Relaxed point defects in ZrO2 (Pca21)

Each is one defect in a periodic cell, named by the atoms that it adds and removes. Nearby atoms may have rearranged, and its site needn't be the most stable one. Unless it was free, the lattice is the bulk crystal's, which may come from another functional.

One interstitial Mg atom (MgO64Zr32), loosely relaxed in r2SCAN:
97
Lattice="10.5737 0 0 5.2868 -10.1458 0 5.2868 0 -10.1966" pbc="T T T"
Zr 18.718 -6.223 -10.188
Zr 16.074 -3.872 -10.186
Zr 10.691 -3.798 -10.185
Zr 10.87 -8.963 -10.095
Mg 13.787 -8.531 -10.096
Zr 8.045 -1.133 -10.148
O 19.913 -9.951 -8.901
O 14.696 -9.915 -8.941
O 17.275 -5.288 -8.923
O 11.958 -5.215 -8.904
O 9.342 -4.865 -8.914
O 14.602 -4.847 -8.934
O 12.047 -0.198 -8.922
O 6.581 -0.468 -8.759
O 13.868 -7.279 -8.506
O 16.63 -7.968 -8.378
O 8.633 -7.241 -8.359
O 11.275 -2.865 -8.353
O 8.642 -2.21 -8.365
O 13.912 -2.203 -8.361
O 11.227 -7.977 -8.289
O 5.954 -2.984 -8.312
Zr 15.657 -6.29 -7.711
Zr 10.397 -1.177 -7.651
Zr 12.939 -9.043 -7.627
Zr 18.401 -8.965 -7.624
Zr 10.392 -6.249 -7.632
Zr 7.743 -3.9 -7.637
Zr 13.039 -3.869 -7.61
Zr 5.074 -1.227 -7.607
O 14.416 -10.002 -6.382
O 6.481 -5.312 -6.374
O 11.781 -5.267 -6.352
O 9.138 -4.895 -6.364
O 14.427 -4.913 -6.379
O 11.791 -0.203 -6.396
O 9.148 -9.986 -6.338
O 6.47 -0.209 -6.291
O 15.11 -7.311 -5.929
O 7.233 -7.992 -5.796
O 12.48 -7.951 -5.778
O 9.847 -7.275 -5.828
O 7.22 -2.921 -5.791
O 12.498 -2.902 -5.8
O 4.552 -2.243 -5.78
O 9.86 -2.206 -5.823
Zr 15.998 -8.978 -5.172
Zr 10.736 -8.946 -5.066
Zr 8.083 -6.26 -5.11
Zr 13.386 -6.267 -5.091
Zr 5.441 -3.938 -5.1
Zr 10.717 -3.898 -5.084
Zr 8.079 -1.202 -5.099
Zr 13.378 -1.216 -5.099
O 11.97 -0.213 -3.862
O 9.332 -9.969 -3.816
O 14.653 -9.96 -3.845
O 6.728 -5.261 -3.804
O 11.996 -5.281 -3.806
O 9.354 -4.897 -3.819
O 14.66 -4.908 -3.803
O 6.716 -0.187 -3.8
O 5.992 -7.949 -3.378
O 8.692 -7.279 -3.319
O 13.964 -7.271 -3.285
O 5.994 -2.852 -3.276
O 11.279 -2.891 -3.264
O 3.35 -2.183 -3.251
O 8.654 -2.164 -3.263
O 11.301 -7.975 -3.216
Zr 7.728 -8.949 -2.694
Zr 13.133 -8.994 -2.592
Zr 7.753 -3.836 -2.585
Zr 5.161 -6.297 -2.496
Zr 10.423 -6.271 -2.534
Zr 13.049 -3.894 -2.549
Zr 5.115 -1.166 -2.55
Zr 10.442 -1.161 -2.544
O 14.489 -9.962 -1.29
O 9.178 -9.809 -1.263
O 11.815 -5.279 -1.26
O 6.471 -5.12 -1.279
O 3.868 -4.849 -1.259
O 9.187 -4.813 -1.31
O 6.605 -0.235 -1.289
O 1.276 -0.144 -1.305
O 7.19 -7.671 -0.969
O 12.599 -7.948 -0.757
O 4.614 -7.24 -0.694
O 1.931 -2.871 -0.732
O 7.246 -2.878 -0.693
O 9.912 -2.17 -0.703
O 4.577 -2.099 -0.715
O 9.871 -7.266 -0.634
Zr 11.041 -8.992 -0.019
Zr 8.036 -5.954 -0.046
Zr 8.169 -1.187 -0.014

One interstitial Mg atom (MgO64Zr32, charge -2), relaxed in r2SCAN:
97
Lattice="10.5737 0 0 5.2868 -10.1458 0 5.2868 0 -10.1966" pbc="T T T"
Zr 10.583 -8.912 -10.194
Zr 16.148 -8.919 -10.187
Zr 16.123 -3.89 -10.195
Zr 13.362 -1.224 -10.167
Mg 13.412 -9.137 -9.875
Zr 7.969 -1.773 -9.785
O 6.739 -0.157 -9.064
O 9.505 -0.068 -9.028
O 19.94 -9.949 -8.89
O 17.138 -5.409 -8.892
O 12.005 -5.293 -8.946
O 9.399 -4.956 -8.906
O 14.579 -4.897 -8.941
O 12.092 -0.156 -8.888
O 14.026 -7.562 -8.751
O 6.105 -2.73 -8.49
O 8.684 -7.283 -8.395
O 11.317 -2.873 -8.428
O 11.349 -7.976 -8.253
O 16.582 -8 -8.321
O 13.982 -2.192 -8.337
O 8.726 -2.259 -7.965
Zr 15.575 -6.287 -7.662
Zr 7.732 -4.016 -7.688
Zr 13.062 -3.904 -7.674
Zr 5.204 -1.075 -7.661
Zr 18.363 -8.926 -7.629
Zr 10.46 -6.284 -7.621
Zr 10.474 -1.18 -7.622
Zr 13.153 -8.491 -7.114
O 14.484 -9.972 -6.352
O 9.169 -9.935 -6.356
O 6.466 -5.315 -6.366
O 11.758 -5.176 -6.368
O 9.137 -4.918 -6.374
O 14.524 -4.764 -6.374
O 11.844 -0.194 -6.364
O 6.543 -0.084 -6.352
O 15.006 -7.433 -5.96
O 12.521 -2.881 -5.857
O 7.21 -7.967 -5.8
O 9.877 -7.269 -5.774
O 7.21 -2.895 -5.786
O 4.641 -2.119 -5.839
O 9.921 -2.117 -5.701
O 12.451 -8.014 -5.276
Zr 16.022 -9.033 -5.103
Zr 8.064 -6.246 -5.102
Zr 13.359 -6.175 -5.147
Zr 5.452 -3.852 -5.106
Zr 10.67 -3.877 -5.117
Zr 8.092 -1.19 -5.109
Zr 13.392 -1.214 -5.144
Zr 10.662 -9.012 -4.999
O 14.625 -4.882 -3.853
O 9.278 -9.988 -3.79
O 14.625 -9.945 -3.782
O 11.922 -5.275 -3.835
O 6.686 -5.222 -3.837
O 9.299 -4.872 -3.842
O 6.649 -0.248 -3.782
O 11.983 -0.226 -3.847
O 5.973 -7.892 -3.376
O 11.238 -2.893 -3.375
O 8.6 -7.236 -3.269
O 3.358 -2.222 -3.35
O 8.611 -2.165 -3.251
O 13.91 -7.227 -3.208
O 5.945 -2.866 -3.206
O 11.16 -8.054 -3.073
Zr 7.698 -8.969 -2.617
Zr 13.028 -8.952 -2.583
Zr 10.39 -6.256 -2.565
Zr 5.087 -6.239 -2.586
Zr 7.737 -3.852 -2.583
Zr 12.998 -3.881 -2.639
Zr 5.031 -1.17 -2.464
Zr 10.43 -1.233 -2.483
O 6.291 -10.049 -1.392
O 9.109 -9.774 -1.271
O 6.508 -5.25 -1.307
O 11.836 -5.244 -1.286
O 3.85 -4.823 -1.305
O 9.182 -4.823 -1.321
O 14.323 -9.951 -1.227
O 6.464 -0.227 -1.221
O 12.24 -2.652 -1.111
O 7.169 -7.863 -0.751
O 12.555 -7.938 -0.692
O 4.572 -7.188 -0.73
O 9.901 -7.193 -0.739
O 7.186 -2.901 -0.719
O 4.451 -2.247 -0.688
O 9.809 -2.184 -0.694
Zr 8.119 -6.147 -0.097
Zr 13.374 -6.16 -0.006
Zr 5.44 -3.92 -0.023

One interstitial Mg atom (MgO64Zr32, charge -1, atomic moments summing to 0.7 μB), loosely relaxed in r2SCAN:
97
Lattice="10.5737 0 0 5.2868 -10.1458 0 5.2868 0 -10.1966" pbc="T T T"
Zr 10.599 -8.903 -10.186
Zr 13.377 -1.22 -10.182
Mg 13.451 -9.064 -9.887
Zr 7.962 -1.742 -9.786
O 14.788 -10.142 -8.992
O 6.79 -0.086 -9.007
O 19.949 -9.95 -8.892
O 17.164 -5.396 -8.888
O 12.008 -5.27 -8.929
O 9.396 -4.954 -8.907
O 14.608 -4.884 -8.937
O 12.096 -0.159 -8.893
O 13.95 -7.462 -8.664
O 6.114 -2.699 -8.511
O 8.668 -7.287 -8.408
O 11.309 -2.869 -8.407
O 16.582 -7.995 -8.349
O 13.982 -2.189 -8.347
O 11.318 -7.961 -8.241
O 8.725 -2.228 -7.974
Zr 15.639 -6.285 -7.703
Zr 7.744 -3.988 -7.698
Zr 13.062 -3.873 -7.674
Zr 5.201 -1.074 -7.659
Zr 18.362 -8.929 -7.627
Zr 10.429 -6.281 -7.621
Zr 10.469 -1.173 -7.618
Zr 13.128 -8.584 -7.12
O 9.156 -9.947 -6.35
O 6.456 -5.308 -6.373
O 11.784 -5.245 -6.374
O 9.135 -4.917 -6.372
O 14.48 -4.861 -6.401
O 11.83 -0.192 -6.356
O 14.469 -9.999 -6.329
O 6.53 -0.108 -6.333
O 14.944 -7.461 -6.029
O 12.521 -2.905 -5.854
O 4.615 -2.16 -5.871
O 7.174 -7.95 -5.815
O 9.837 -7.284 -5.782
O 7.203 -2.909 -5.791
O 9.92 -2.148 -5.702
O 12.414 -7.998 -5.341
Zr 16.014 -9.021 -5.1
Zr 8.063 -6.25 -5.094
Zr 13.363 -6.192 -5.111
Zr 5.441 -3.861 -5.114
Zr 10.683 -3.903 -5.124
Zr 8.095 -1.224 -5.086
Zr 13.383 -1.219 -5.139
Zr 10.646 -9.006 -4.995
O 14.621 -4.897 -3.865
O 9.276 -10 -3.79
O 14.635 -9.953 -3.779
O 11.935 -5.286 -3.828
O 6.684 -5.228 -3.831
O 9.309 -4.885 -3.834
O 6.653 -0.24 -3.784
O 11.981 -0.225 -3.843
O 5.975 -7.896 -3.378
O 11.239 -2.897 -3.382
O 3.368 -2.23 -3.359
O 8.605 -7.249 -3.267
O 13.923 -7.241 -3.244
O 5.949 -2.87 -3.227
O 8.615 -2.166 -3.235
O 11.173 -8.047 -3.085
Zr 7.7 -8.977 -2.611
Zr 13.043 -8.968 -2.586
Zr 5.102 -6.239 -2.576
Zr 7.739 -3.857 -2.575
Zr 12.994 -3.871 -2.63
Zr 10.386 -6.266 -2.542
Zr 5.039 -1.179 -2.47
Zr 10.444 -1.23 -2.482
O 6.326 -10.07 -1.359
O 9.137 -9.768 -1.27
O 6.499 -5.236 -1.298
O 11.831 -5.246 -1.28
O 3.852 -4.817 -1.312
O 9.18 -4.825 -1.312
O 14.348 -9.942 -1.228
O 6.496 -0.24 -1.239
O 12.253 -2.651 -1.113
O 7.165 -7.839 -0.76
O 12.561 -7.934 -0.717
O 4.574 -7.185 -0.733
O 9.881 -7.212 -0.692
O 7.185 -2.898 -0.713
O 4.456 -2.221 -0.676
O 9.818 -2.183 -0.697
Zr 8.101 -6.12 -0.076
Zr 10.894 -8.945 -0.018
Zr 13.38 -6.157 -0.016
Zr 5.43 -3.897 -0.014
Zr 10.839 -3.876 -0.004

One interstitial Mg atom (MgO64Zr32, charge +1, atomic moments summing to 0.7 μB), loosely relaxed in r2SCAN:
97
Lattice="10.5737 0 0 5.2868 -10.1458 0 5.2868 0 -10.1966" pbc="T T T"
Zr 18.705 -6.209 -10.194
Zr 16.053 -3.89 -10.195
Zr 10.709 -3.823 -10.185
Zr 8.064 -1.236 -10.166
Zr 10.764 -8.937 -10.135
Mg 13.814 -8.557 -10.056
O 19.935 -9.955 -8.899
O 14.687 -9.914 -8.942
O 17.274 -5.271 -8.923
O 11.964 -5.207 -8.905
O 9.343 -4.867 -8.918
O 14.612 -4.851 -8.933
O 12.06 -0.187 -8.915
O 6.664 -0.329 -8.831
O 13.867 -7.281 -8.495
O 16.635 -7.957 -8.381
O 8.642 -7.251 -8.378
O 5.993 -2.924 -8.36
O 11.283 -2.851 -8.36
O 8.647 -2.209 -8.381
O 13.932 -2.194 -8.356
O 11.237 -7.963 -8.324
Zr 15.665 -6.284 -7.701
Zr 18.399 -8.953 -7.608
Zr 10.398 -6.253 -7.635
Zr 7.752 -3.907 -7.637
Zr 13.042 -3.857 -7.612
Zr 5.119 -1.202 -7.632
Zr 10.401 -1.169 -7.648
Zr 12.971 -8.991 -7.55
O 14.419 -10.005 -6.363
O 6.482 -5.3 -6.382
O 11.784 -5.266 -6.357
O 9.136 -4.898 -6.364
O 14.433 -4.905 -6.384
O 11.79 -0.198 -6.383
O 9.151 -9.982 -6.339
O 6.472 -0.2 -6.309
O 15.095 -7.321 -5.935
O 7.222 -7.983 -5.792
O 12.465 -7.949 -5.759
O 9.838 -7.28 -5.83
O 7.218 -2.913 -5.807
O 12.502 -2.903 -5.795
O 4.561 -2.225 -5.808
O 9.857 -2.212 -5.832
Zr 10.715 -8.954 -5.06
Zr 15.999 -8.974 -5.149
Zr 8.081 -6.257 -5.104
Zr 13.38 -6.249 -5.103
Zr 5.44 -3.92 -5.114
Zr 10.714 -3.902 -5.089
Zr 8.083 -1.211 -5.089
Zr 13.381 -1.213 -5.099
O 9.328 -9.967 -3.803
O 14.651 -9.964 -3.829
O 6.709 -5.258 -3.815
O 11.984 -5.288 -3.812
O 9.344 -4.898 -3.819
O 14.642 -4.899 -3.823
O 6.708 -0.192 -3.807
O 11.973 -0.215 -3.841
O 5.988 -7.949 -3.347
O 8.671 -7.276 -3.297
O 13.957 -7.267 -3.3
O 5.998 -2.855 -3.281
O 11.278 -2.894 -3.261
O 3.355 -2.191 -3.255
O 8.657 -2.168 -3.257
O 11.287 -7.988 -3.207
Zr 7.724 -8.958 -2.667
Zr 13.122 -8.987 -2.602
Zr 13.046 -3.907 -2.574
Zr 7.754 -3.85 -2.587
Zr 5.118 -1.175 -2.551
Zr 5.14 -6.271 -2.532
Zr 10.416 -6.28 -2.536
Zr 10.443 -1.168 -2.538
O 14.483 -9.945 -1.271
O 11.809 -5.283 -1.264
O 6.481 -5.16 -1.284
O 3.87 -4.847 -1.271
O 9.185 -4.828 -1.306
O 6.601 -0.239 -1.287
O 1.264 -0.13 -1.262
O 9.138 -9.854 -1.237
O 7.179 -7.742 -0.877
O 12.599 -7.942 -0.764
O 4.596 -7.231 -0.716
O 1.941 -2.895 -0.742
O 7.253 -2.895 -0.695
O 9.918 -2.169 -0.701
O 4.588 -2.122 -0.714
O 9.86 -7.288 -0.632
Zr 11.06 -8.988 -0.013
Zr 8.035 -5.976 -0.037
Zr 8.163 -1.207 -0.007

One interstitial Mg atom (MgO128Zr64, charge +2), relaxed in r2SCAN:
193
Lattice="0 10.1458 10.1966 0 10.1458 -10.1966 -10.5737 10.1458 0" pbc="T T T"
O -1.121 10.28 -8.881
O -3.858 15.038 -8.915
O -6.491 15.425 -8.913
O -1.936 13.012 -8.397
O -7.177 18.108 -8.364
Zr -5.441 14.035 -7.651
Zr -0.192 8.909 -7.568
Zr -2.799 11.344 -7.624
Zr -8.071 16.396 -7.643
O -4.069 15.038 -6.365
O -6.717 15.403 -6.364
O -9.384 20.153 -6.399
O -1.464 10.314 -6.333
O -8.676 17.433 -5.867
O -0.734 7.929 -5.824
O -3.368 12.335 -5.812
O -5.993 13.028 -5.822
O -0.744 13.025 -5.828
O -3.356 17.419 -5.832
O -5.997 18.074 -5.83
O -8.718 22.525 -5.669
Zr -2.52 8.941 -5.083
Zr -5.132 11.329 -5.099
Zr -7.758 14.023 -5.097
Zr -2.491 14.045 -5.097
Zr -10.412 16.372 -5.09
Zr -5.126 16.396 -5.092
Zr -7.764 19.074 -5.09
Zr -10.482 21.482 -5.066
O -1.206 5.249 -3.81
O -3.877 9.952 -3.822
O -6.521 10.331 -3.81
O -1.234 10.309 -3.811
O -9.143 15.031 -3.822
O -3.872 15.011 -3.804
O -6.499 15.388 -3.816
O -1.227 15.399 -3.813
O -9.154 20.1 -3.839
O -3.861 20.104 -3.815
O -6.501 20.48 -3.821
O -9.155 25.168 -3.813
O -1.92 7.949 -3.269
O -7.205 13.015 -3.275
O -1.914 13.007 -3.301
O -9.841 17.419 -3.301
O -4.572 17.406 -3.269
O -7.205 18.102 -3.289
O -1.936 18.097 -3.271
O -7.202 23.176 -3.296
O -4.568 12.313 -3.246
O -9.893 22.447 -3.216
Zr -0.133 8.968 -2.559
Zr -8.132 11.311 -2.639
Zr -2.762 11.308 -2.595
Zr -8.089 16.424 -2.577
Zr -2.809 16.399 -2.559
Zr -8.082 21.475 -2.564
Zr -0.158 3.877 -2.545
Zr -2.795 6.26 -2.548
Zr -5.463 8.954 -2.55
Zr -5.439 14.004 -2.542
Zr -0.156 14.025 -2.54
Zr -5.429 19.121 -2.548
O -1.417 5.267 -1.269
O -3.999 9.917 -1.283
O -1.387 10.345 -1.27
O -4.064 15.012 -1.255
O -9.36 15.085 -1.284
O -6.674 15.429 -1.295
O -1.414 15.42 -1.269
O -9.325 20.098 -1.28
O -4.059 20.104 -1.263
O -6.695 20.487 -1.276
O -9.346 25.175 -1.271
O -6.791 10.349 -1.231
O -3.25 12.371 -0.783
O -8.695 12.477 -0.811
O -8.648 27.534 -0.779
O -0.708 2.895 -0.723
O -3.328 7.255 -0.72
O -5.988 7.954 -0.737
O -0.667 7.964 -0.738
O -0.671 13.062 -0.701
O -8.609 17.403 -0.725
O -3.336 17.407 -0.724
O -5.976 18.109 -0.726
O -0.709 18.1 -0.733
O -8.607 22.485 -0.732
O -3.358 22.501 -0.747
O -5.983 23.184 -0.721
O -6.04 12.924 -0.645
Zr -2.481 3.896 -0.007
Zr -5.099 6.247 -0.005
Zr -7.756 8.811 0.043
Zr -2.411 8.933 -0.004
Zr -4.805 11.318 0.004
Zr -10.438 11.356 0.04
Zr -2.437 14.079 0.009
Zr -7.801 14.246 -0.048
Zr -10.419 16.422 0.009
Zr -5.089 16.428 -0.006
Zr -7.75 19.115 -0.008
Zr -2.463 19.103 0.011
Zr -10.378 21.485 -0.012
Zr -5.107 21.482 0.001
Zr -7.76 24.185 -0.002
Zr -10.411 26.548 -0.022
Mg -7.408 11.563 0.218
O -8.788 10.314 1.15
O -6.256 10.34 1.247
O -1.219 5.262 1.28
O -3.7 9.993 1.298
O -1.14 10.337 1.293
O -3.843 15.047 1.282
O -9.143 15.069 1.283
O -6.504 15.398 1.267
O -1.19 15.431 1.291
O -9.106 20.119 1.273
O -3.812 20.124 1.289
O -6.473 20.479 1.28
O -9.137 25.222 1.283
O -7.273 12.951 1.673
O -9.767 27.697 1.712
O -4.539 7.292 1.792
O -1.886 7.937 1.812
O -4.468 12.385 1.797
O -1.892 13.043 1.809
O -9.841 17.422 1.824
O -4.563 17.416 1.82
O -7.206 18.104 1.829
O -1.926 18.08 1.841
O -9.828 22.502 1.817
O -4.571 22.484 1.834
O -7.209 23.19 1.824
O -9.892 12.371 1.906
Zr -2.796 6.264 2.546
Zr -0.13 8.966 2.549
Zr -5.441 14.026 2.507
Zr -0.14 14.031 2.544
Zr -5.433 19.115 2.543
Zr -8.07 21.483 2.542
Zr -0.176 3.905 2.56
Zr -5.389 8.966 2.555
Zr -2.719 11.362 2.593
Zr -8.086 16.435 2.57
Zr -2.802 16.39 2.556
Zr -8.072 11.464 2.852
O -1.433 5.269 3.838
O -4.058 9.978 3.835
O -6.713 10.271 3.846
O -9.349 15.028 3.838
O -4.091 14.996 3.822
O -6.692 15.39 3.818
O -1.426 15.397 3.84
O -9.336 20.104 3.82
O -4.082 20.099 3.838
O -6.702 20.479 3.832
O -9.349 25.186 3.827
O -1.409 10.317 3.85
O -6.139 12.896 4.191
O -0.731 13.002 4.341
O -0.701 7.953 4.379
O -3.374 12.354 4.385
O -8.636 17.398 4.385
O -3.359 17.386 4.374
O -5.999 18.091 4.361
O -8.638 22.477 4.378
Zr -2.473 8.947 5.114
Zr -5.115 11.321 5.101
Zr -2.479 14.035 5.11
Zr -7.753 14.1 5.126
Zr -10.428 16.405 5.108
Zr -5.119 16.402 5.088
Zr -7.757 19.101 5.081
Zr -10.416 21.465 5.079
O -1.216 10.337 6.396
O -3.856 15.045 6.376
O -6.498 15.398 6.367
O -9.163 20.08 6.355
O -4.573 12.352 6.89
O -1.925 13.029 6.926
O -9.867 17.404 6.928
O -4.573 17.429 6.917
O -7.212 18.096 6.915
O -9.866 22.485 6.88
Zr -2.798 11.325 7.65
Zr -8.091 16.393 7.627
Zr -0.16 8.966 7.66
Zr -5.437 14.03 7.662
O -4.059 15.036 8.926
O -6.705 15.411 8.921
O -9.397 20.151 8.925
O -1.441 10.347 8.961
